Relaxed structures: V5RhGa2

In V5RhGa2, every Ga atom was replaced by Al, Si or Zn. Each began in the structure of V5RhGa2, and the atoms and the lattice relaxed within its symmetry.

V5RhGa2 (P-4m2), relaxed in r2SCAN+SOC:
{"group": "P-4m2", "cell": {"a": 4.712, "c": 4.806}, "sites": [["Ga", "2g", 0, 0.5, 0.7554], ["Rh", "1d", 0, 0, 0.5], ["V", "1a", 0, 0, 0], ["V", "4k", 0.254, 0.5, 0.2462]]}

V5RhAl2 (P-4m2), relaxed in r2SCAN+SOC:
{"group": "P-4m2", "cell": {"a": 4.732, "c": 4.822}, "sites": [["Al", "2g", 0, 0.5, 0.7518], ["Rh", "1d", 0, 0, 0.5], ["V", "1a", 0, 0, 0], ["V", "4k", 0.2543, 0.5, 0.2432]]}

V5RhSi2 (P-4m2), relaxed in r2SCAN+SOC:
{"group": "P-4m2", "cell": {"a": 4.642, "c": 4.73}, "sites": [["Rh", "1d", 0, 0, 0.5], ["Si", "2g", 0, 0.5, 0.7578], ["V", "1a", 0, 0, 0], ["V", "4k", 0.252, 0.5, 0.2462]]}

V5RhZn2 (P-4m2), relaxed in r2SCAN+SOC:
{"group": "P-4m2", "cell": {"a": 4.686, "c": 4.803}, "sites": [["Rh", "1d", 0, 0, 0.5], ["V", "1a", 0, 0, 0], ["V", "4k", 0.2522, 0.5, 0.2487], ["Zn", "2g", 0, 0.5, 0.7517]]}

V5RhSi2 (P-4m2), held on the lattice of V5RhGa2, relaxed in r2SCAN:
{"group": "P-4m2", "cell": {"a": 4.713, "c": 4.805}, "sites": [["Rh", "1d", 0, 0, 0.5], ["Si", "2g", 0, 0.5, 0.7581], ["V", "1a", 0, 0, 0], ["V", "4k", 0.2524, 0.5, 0.2455]]}

V5RhSi2 (P-4m2), held on the lattice of V5RhGa2, relaxed in PBEsol:
{"group": "P-4m2", "cell": {"a": 4.681, "c": 4.786}, "sites": [["Rh", "1d", 0, 0, 0.5], ["Si", "2g", 0, 0.5, 0.7581], ["V", "1a", 0, 0, 0], ["V", "4k", 0.2522, 0.5, 0.246]]}

V5RhSi2 (P-4m2), held on the lattice of V5RhGa2, relaxed in r2SCAN+SOC:
{"group": "P-4m2", "cell": {"a": 4.712, "c": 4.806}, "sites": [["Rh", "1d", 0, 0, 0.5], ["Si", "2g", 0, 0.5, 0.7581], ["V", "1a", 0, 0, 0], ["V", "4k", 0.2523, 0.5, 0.2455]]}
